Relaxed surfaces of Y6RhSe5 (C2/m)

Miller indices refer to the conventional cell with roughly a = 7.1 Å, b = 12.3 Å, c = 7.1 Å, beta = 109.7°. A slab's termination, or an adsorbate's site, needn't be the most stable one. Unless it was free, the lattice is the bulk crystal's, which may come from another functional.

A (10-1) slab with N added as an adsorbate (1 N, 3 Rh, 15 Se and 18 Y atoms), relaxed in RPBE with the first 23 atoms held:
37
Lattice="8.2634 0 0 0 12.4635 0 0 0 21.4604" pbc="T T F"
Se 2.105 2.057 6.346
Se 2.105 10.407 6.346
Se 6.192 2.159 6.415
Se 6.192 10.304 6.415
Se 6.223 6.232 6.481
Rh 2.088 6.232 6.579
Y 0.134 4.226 6.676
Y 4.022 4.259 6.659
Y 0.134 8.237 6.676
Y 4.022 8.205 6.659
Y 4.164 0 6.754
Y 0.002 0 6.889
Y 2.075 6.232 9.33
Rh 0 0 9.48
Se 4.132 0 9.48
Y 1.99 1.969 9.482
Y 6.273 1.969 9.479
Se 4.132 4.052 9.48
Se 0 4.159 9.48
Se 0 8.304 9.48
Se 4.132 8.412 9.48
Y 1.99 10.494 9.482
Y 6.273 10.494 9.479
Y 6.189 6.231 9.869
Y 0.024 -0.001 12.091
N 5.306 6.232 12.089
Y 4.175 -0.001 12.208
Y 0.069 3.85 12.23
Y 0.066 8.612 12.23
Y 4.191 4.347 12.266
Y 4.19 8.116 12.266
Se 2.187 2.03 12.63
Se 1.833 6.231 12.606
Rh 7.241 6.23 12.579
Se 2.187 10.432 12.629
Se 6.141 2.102 12.654
Se 6.14 10.361 12.655

A (10-1) slab with N added as an adsorbate (1 N, 3 Rh, 15 Se and 18 Y atoms), relaxed in RPBE with the first 23 atoms held:
37
Lattice="8.2634 0 0 0 12.4635 0 0 0 21.4604" pbc="T T F"
Se 2.105 2.057 6.346
Se 2.105 10.407 6.346
Se 6.192 2.159 6.415
Se 6.192 10.304 6.415
Se 6.223 6.232 6.481
Rh 2.088 6.232 6.579
Y 0.134 4.226 6.676
Y 4.022 4.259 6.659
Y 0.134 8.237 6.676
Y 4.022 8.205 6.659
Y 4.164 0 6.754
Y 0.002 0 6.889
Y 2.075 6.232 9.33
Rh 0 0 9.48
Se 4.132 0 9.48
Y 1.99 1.969 9.482
Y 6.273 1.969 9.479
Se 4.132 4.052 9.48
Se 0 4.159 9.48
Se 0 8.304 9.48
Se 4.132 8.412 9.48
Y 1.99 10.494 9.482
Y 6.273 10.494 9.479
Y 6.196 6.285 9.601
Y 0.008 12.385 12.062
Y 4.056 12.373 12.193
Rh 6.174 6.46 12.345
Y 4.209 8.244 12.275
Y 8.136 8.262 12.256
Y 8.052 4.079 12.427
Se 6.148 1.804 12.487
Y 4.336 4.104 12.466
Se 2.046 6.183 12.49
Se 2.073 2.04 12.616
Se 2.052 10.314 12.574
Se 6.151 10.416 12.623
N 6.208 4.757 13.299

A (10-1) slab (3 Rh, 15 Se and 18 Y atoms), relaxed in RPBE with the first 23 atoms held:
36
Lattice="8.2634 0 0 0 12.4635 0 0 0 21.4604" pbc="T T F"
Se 2.105 2.057 6.346
Se 2.105 10.407 6.346
Se 6.192 2.159 6.415
Se 6.192 10.304 6.415
Se 6.223 6.232 6.481
Rh 2.088 6.232 6.579
Y 0.134 4.226 6.676
Y 4.022 4.259 6.659
Y 0.134 8.237 6.676
Y 4.022 8.205 6.659
Y 4.164 0 6.754
Y 0.002 0 6.889
Y 2.075 6.232 9.33
Rh 0 0 9.48
Se 4.132 0 9.48
Y 1.99 1.969 9.482
Y 6.273 1.969 9.479
Se 4.132 4.052 9.48
Se 0 4.159 9.48
Se 0 8.304 9.48
Se 4.132 8.412 9.48
Y 1.99 10.494 9.482
Y 6.273 10.494 9.479
Y 6.189 6.232 9.63
Y 8.258 0 12.07
Y 4.095 0 12.206
Y 8.125 4.227 12.284
Y 4.239 4.257 12.301
Y 4.238 8.208 12.301
Y 8.125 8.235 12.284
Rh 6.172 6.232 12.384
Se 2.069 2.158 12.545
Se 2.038 6.232 12.473
Se 2.068 10.305 12.545
Se 6.156 2.057 12.612
Se 6.156 10.406 12.613

A (10-1) slab (4 Rh, 20 Se and 24 Y atoms, net moment 2.8 μB), relaxed in r2SCAN:
48
Lattice="8.1809 0 0 0 12.3187 0 0 0 24.3016" pbc="T T F"
Se 2.089 2.021 7.638
Se 2.089 10.298 7.638
Se 6.12 2.132 7.671
Se 6.12 10.186 7.671
Rh 2.063 6.159 7.779
Se 6.157 6.159 7.806
Y 0.147 4.205 7.912
Y 3.97 4.217 7.912
Y 0.147 8.114 7.912
Y 3.97 8.101 7.912
Y 4.138 0 8.044
Y 8.172 0 8.132
Y 2.063 6.159 10.529
Rh 8.175 0 10.733
Y 1.94 1.932 10.668
Y 6.24 1.951 10.668
Se 4.091 3.998 10.713
Se 0.004 4.118 10.711
Se 0.004 8.201 10.711
Se 4.091 8.32 10.713
Y 1.94 10.386 10.668
Y 6.24 10.368 10.668
Se 4.089 0 10.818
Y 6.12 6.159 10.856
Y 0.001 0 13.446
Se 2.032 6.159 13.484
Se 6.117 2.042 13.591
Se 2.029 2.161 13.588
Y 4.18 4.227 13.633
Y 8.061 4.208 13.634
Rh 6.126 6.159 13.569
Y 4.18 8.092 13.633
Y 8.061 8.11 13.634
Se 2.029 10.158 13.588
Se 6.117 10.277 13.591
Y 4.058 0 13.773
Y 6.129 6.159 16.17
Y 1.982 6.159 16.258
Y 2.151 1.942 16.39
Y 5.973 1.954 16.39
Y 2.151 10.377 16.39
Y 5.973 10.364 16.39
Rh 4.057 0 16.523
Se 8.144 0 16.495
Se 0 4.027 16.63
Se 0 8.292 16.63
Se 4.032 4.138 16.664
Se 4.032 8.18 16.664

A (131) slab (4 Rh, 20 Se and 24 Y atoms, net moment 3.9 μB), relaxed in r2SCAN:
48
Lattice="9.1555 0 0 3.6403 11.0253 0 0 0 24.3439" pbc="T T F"
Se 0.058 0.027 7.632
Se 1.932 5.513 7.694
Se 5.543 7.383 7.667
Se 9.136 9.223 7.705
Se 3.617 1.843 7.847
Rh 7.35 3.703 7.783
Y 6.493 1.099 7.924
Y 9.912 2.847 7.923
Y 4.782 4.552 7.92
Y 8.227 6.294 7.943
Y 6.403 10.11 8.055
Y 2.772 8.303 8.174
Y 7.353 3.702 10.511
Se 6.457 0.951 10.724
Se 0.947 2.783 10.731
Se 4.603 4.616 10.731
Y 1.893 5.672 10.701
Y 5.369 7.44 10.696
Y 9.311 9.167 10.701
Y 3.677 10.921 10.684
Se 8.182 6.472 10.793
Rh 2.757 8.29 10.754
Se 6.523 10.105 10.781
Y 3.696 1.856 10.879
Y 2.763 8.284 13.464
Se 9.092 0.035 13.563
Y 6.303 0.973 13.643
Rh 3.702 1.85 13.589
Y 1.09 2.7 13.648
Se 7.432 3.668 13.551
Y 4.566 4.468 13.643
Se 1.856 5.524 13.613
Se 5.511 7.357 13.613
Se 9.157 9.188 13.62
Y 6.422 10.244 13.66
Y 8.261 6.438 13.833
Y 3.687 1.837 16.17
Y 0.056 0.03 16.289
Y 7.387 3.846 16.401
Y 10.832 5.588 16.424
Y 5.702 7.292 16.421
Y 9.122 9.04 16.42
Se 2.842 8.297 16.497
Se 6.478 0.916 16.639
Se 4.526 4.626 16.65
Rh 8.264 6.437 16.56
Se 0.916 2.757 16.676
Se 6.4 10.112 16.712

A (11-1) slab (2 Rh, 10 Se and 12 Y atoms), relaxed in r2SCAN:
24
Lattice="7.1139 0 0 2.3694 7.8302 0 0 0 25.5371" pbc="T T F"
Y 7.274 4.144 7.862
Se 2.406 5.668 8.3
Se 1.428 1.717 8.371
Y 3.665 3.287 9.38
Y 4.723 6.954 9.358
Rh 5.94 4.593 10.053
Se 4.649 0.702 10.238
Y 7.04 2.211 10.871
Y 8.128 5.964 10.879
Se 2.341 3.536 11.922
Se 3.439 7.471 11.869
Y 4.818 4.934 12.585
Y 3.462 1.044 12.953
Se 5.939 2.442 13.615
Se 7.211 6.337 13.668
Y 0.152 0.014 14.658
Y 1.24 3.767 14.666
Se 3.631 5.276 15.299
Rh 2.34 1.385 15.484
Y 4.615 2.691 16.157
Y 5.926 6.854 16.179
Se 5.874 0.31 17.237
Se 6.852 4.261 17.166
Y 1.006 1.834 17.675

A (010) slab (2 Rh, 10 Se and 12 Y atoms, net moment 1.8 μB), relaxed in r2SCAN:
24
Lattice="7.0841 0 0 2.3956 6.704 0 0 0 25.794" pbc="T T F"
Se 3.542 0 7.662
Se 1.198 3.352 7.673
Y 5.996 1.556 8.009
Y 3.484 5.148 8.009
Y 2.229 1.565 9.706
Y 7.251 5.139 9.706
Rh 0 0 9.798
Se 4.74 3.352 9.811
Y 5.984 1.558 11.786
Se 1.198 3.352 11.807
Y 3.496 5.146 11.786
Se 3.542 0 11.953
Se 4.74 3.352 13.841
Se 0 0 13.987
Y 2.298 1.794 14.008
Y 7.181 4.91 14.008
Se 3.542 0 15.983
Rh 1.198 3.352 15.996
Y 6.053 1.787 16.088
Y 3.427 4.917 16.088
Y 2.286 1.796 17.785
Y 7.194 4.908 17.785
Se 0 0 18.121
Se 4.74 3.352 18.132
